Relaxed crystal structures

LiMnIrH6 (F-43m), relaxed in r2SCAN:
{"group": "F-43m", "cell": {"a": 6.603}, "sites": [["Li", "4a", 0, 0, 0], ["Mn", "4b", 0.5, 0.5, 0.5], ["Ir", "4c", 0.25, 0.25, 0.25], ["H", "24g", 0.5006, 0.25, 0.25]]}

LiMnP (P4/nmm), relaxed in r2SCAN:
{"group": "P4/nmm", "origin": 2, "cell": {"a": 4.076, "c": 5.907}, "sites": [["Mn", "2a", 0.75, 0.25, 0], ["Li", "2b", 0.75, 0.25, 0.5], ["P", "2c", 0.25, 0.25, 0.2319]]}

KLiMn2P2 (P4/nmm), relaxed in r2SCAN:
{"group": "P4/nmm", "origin": 2, "cell": {"a": 4.139, "c": 13.684}, "sites": [["Li", "2a", 0.75, 0.25, 0], ["Mn", "4f", 0.75, 0.25, 0.2141], ["P", "2c", 0.25, 0.25, 0.1155], ["P", "2c", 0.25, 0.25, 0.6858], ["K", "2c", 0.25, 0.25, 0.4159]]}

LiMnN (P4/nmm), relaxed in r2SCAN:
{"group": "P4/nmm", "origin": 2, "cell": {"a": 3.495, "c": 4.994}, "sites": [["Mn", "2a", 0.75, 0.25, 0], ["Li", "2b", 0.75, 0.25, 0.5], ["N", "2c", 0.25, 0.25, 0.2335]]}

Li4Mn2P2S (P4/nmm), relaxed in r2SCAN:
{"group": "P4/nmm", "origin": 2, "cell": {"a": 4.062, "c": 17.511}, "sites": [["Li", "2a", 0.75, 0.25, 0], ["Li", "2b", 0.75, 0.25, 0.5], ["Li", "4f", 0.75, 0.25, 0.3382], ["Mn", "4f", 0.75, 0.25, 0.169], ["P", "2c", 0.25, 0.25, 0.0905], ["P", "2c", 0.25, 0.25, 0.7526], ["S", "2c", 0.25, 0.25, 0.419]]}

LiMnN2 (I-42d), relaxed in r2SCAN:
{"group": "I-42d", "cell": {"a": 4.541, "c": 8.265}, "sites": [["Mn", "4a", 0, 0, 0], ["Li", "4b", 0, 0, 0.5], ["N", "8d", 0.1888, 0.25, 0.125]]}

LiMnO2 (Pmmn), relaxed in r2SCAN:
{"group": "Pmmn", "origin": 2, "cell": {"a": 2.794, "b": 4.579, "c": 5.708}, "sites": [["Mn", "2a", 0.25, 0.25, 0.6347], ["Li", "2a", 0.25, 0.25, 0.1179], ["O", "2b", 0.25, 0.75, 0.1411], ["O", "2b", 0.25, 0.75, 0.6008]]}
